Relaxed surfaces of Ag3AsSe4 (Pmn21)

Miller indices refer to the conventional cell with roughly a = 8.3 Å, b = 7.4 Å, c = 7.0 Å. A slab's termination, or an adsorbate's site, needn't be the most stable one. Unless it was free, the lattice is the bulk crystal's, which may come from another functional.

A (010) slab (6 Ag, 2 As and 8 Se atoms), relaxed in RPBE:
16
Lattice="7.0937 0 0 0 8.51 0 0 0 19.4224" pbc="T T F"
Se 6.507 2.272 7.121
Se 6.507 6.238 7.121
Ag 4.094 2.042 8.006
Ag 4.094 6.468 8.006
Se 2.556 4.255 8.112
As 0.131 4.255 8.276
Ag 6.865 0 8.675
Se 2.716 0 8.928
Se 6.263 4.255 10.494
Ag 3.318 4.255 10.748
As 3.678 0 11.146
Se 6.103 0 11.31
Ag 0.547 2.213 11.416
Ag 0.547 6.297 11.416
Se 2.961 1.983 12.301
Se 2.961 6.527 12.301

A (010) slab (6 Ag, 2 As and 8 Se atoms), relaxed in RPBE with the first 8 atoms held:
16
Lattice="7.0937 0 0 0 8.51 0 0 0 19.4224" pbc="T T F"
Se 6.507 2.272 5.871
Se 6.507 6.238 5.871
Ag 4.094 2.042 6.756
Ag 4.094 6.468 6.756
Se 2.556 4.255 6.862
As 0.131 4.255 7.027
Ag 6.865 0 7.425
Se 2.716 0 7.678
Se 6.271 4.23 9.249
Ag 3.324 4.354 9.493
As 3.678 0.063 9.896
Ag 0.466 2.069 10.142
Se 6.095 8.39 10.055
Ag 0.669 6.13 10.181
Se 2.927 2.05 11.01
Se 2.99 6.615 11.11
